Relaxed structures: Fm-3m Co2FeGa(110) on Pmmn RuB2(110)

1 cell of Co2FeGa(110) on 1 of RuB2(110), with [1-10] along [001]; the film is strained by +1.0% and −3.5% in the plane and +1.4% along its normal. The learned potential PET-MAD placed the film on the substrate, for up to three pairs of terminations. DFT then relaxed up to 6 Å on each side of the interface, with the rest of the substrate held and the rest of the film rigid, and the same atoms of each slab alone.

The interface (20 B, 12 Co, 6 Fe, 6 Ga and 10 Ru atoms), relaxed in r2SCAN+rVV10:
54
Lattice="4.0377 0 0 0 5.4553 0 0 0 35.84" pbc="T T F"
B 2.603 1.454 6.728
B 1.439 4.181 6.727
Ru 0.62 0.614 7.12
Ru 3.424 3.344 7.12
B 1.445 2.57 7.389
B 2.6 5.298 7.385
B 1.463 0.214 9.014
B 2.577 2.943 9.014
Ru 0.616 2.172 9.527
Ru 3.424 4.9 9.527
B 2.571 1.389 9.967
B 1.47 4.117 9.967
B 1.463 1.726 11.444
B 2.575 4.454 11.444
Ru 3.42 0.954 11.92
Ru 0.618 3.682 11.92
B 1.463 0.182 12.396
B 2.575 2.91 12.396
B 2.566 0.527 13.877
B 1.474 3.255 13.876
Ru 0.606 5.197 14.346
Ru 3.434 2.47 14.351
B 1.48 1.698 14.833
B 2.559 4.423 14.834
B 2.572 2.073 16.372
B 1.459 4.796 16.358
Ru 0.6 1.306 16.726
Ru 3.438 4.037 16.741
B 2.612 0.473 17.284
B 1.408 3.207 17.301
Co 0.044 0.093 18.954
Co 0.19 2.816 18.99
Fe 2.132 1.486 19.089
Ga 2.161 4.17 19.17
Co 2.126 0.107 21.085
Ga 0.109 1.454 21.064
Co 2.135 2.806 21.118
Fe 0.112 4.184 21.086
Co 0.119 0.092 23.102
Fe 2.136 1.453 23.139
Co 0.122 2.818 23.103
Ga 2.142 4.187 23.13
Co 2.146 0.09 25.148
Ga 0.127 1.454 25.148
Co 2.146 2.818 25.148
Fe 0.127 4.182 25.148
Co 0.127 0.09 27.174
Fe 2.146 1.454 27.174
Co 0.127 2.818 27.174
Ga 2.146 4.182 27.174
Co 2.146 0.09 29.2
Ga 0.127 1.454 29.2
Co 2.146 2.818 29.2
Fe 0.127 4.182 29.2

The strained slab of Fm-3m Co2FeGa(110) alone (12 Co, 6 Fe and 6 Ga atoms), relaxed in r2SCAN+rVV10:
24
Lattice="4.0377 0 0 0 5.4553 0 0 0 24" pbc="T T F"
Ga 2.334 4.352 6.802
Co 0.315 0.245 6.973
Fe 2.334 1.624 6.979
Co 0.315 3.002 6.973
Co 2.334 0.252 8.927
Co 2.334 2.996 8.927
Ga 0.315 1.624 8.986
Fe 0.315 4.352 8.975
Co 0.316 0.258 10.993
Fe 2.334 1.624 10.981
Co 0.316 2.99 10.993
Ga 2.334 4.352 10.979
Co 2.334 0.26 13.013
Ga 0.316 1.624 13.013
Co 2.334 2.988 13.013
Fe 0.316 4.352 13.013
Co 0.316 0.26 15.039
Fe 2.334 1.624 15.039
Co 0.316 2.988 15.039
Ga 2.334 4.352 15.039
Co 2.334 0.26 17.065
Ga 0.316 1.624 17.065
Co 2.334 2.988 17.065
Fe 0.316 4.352 17.065
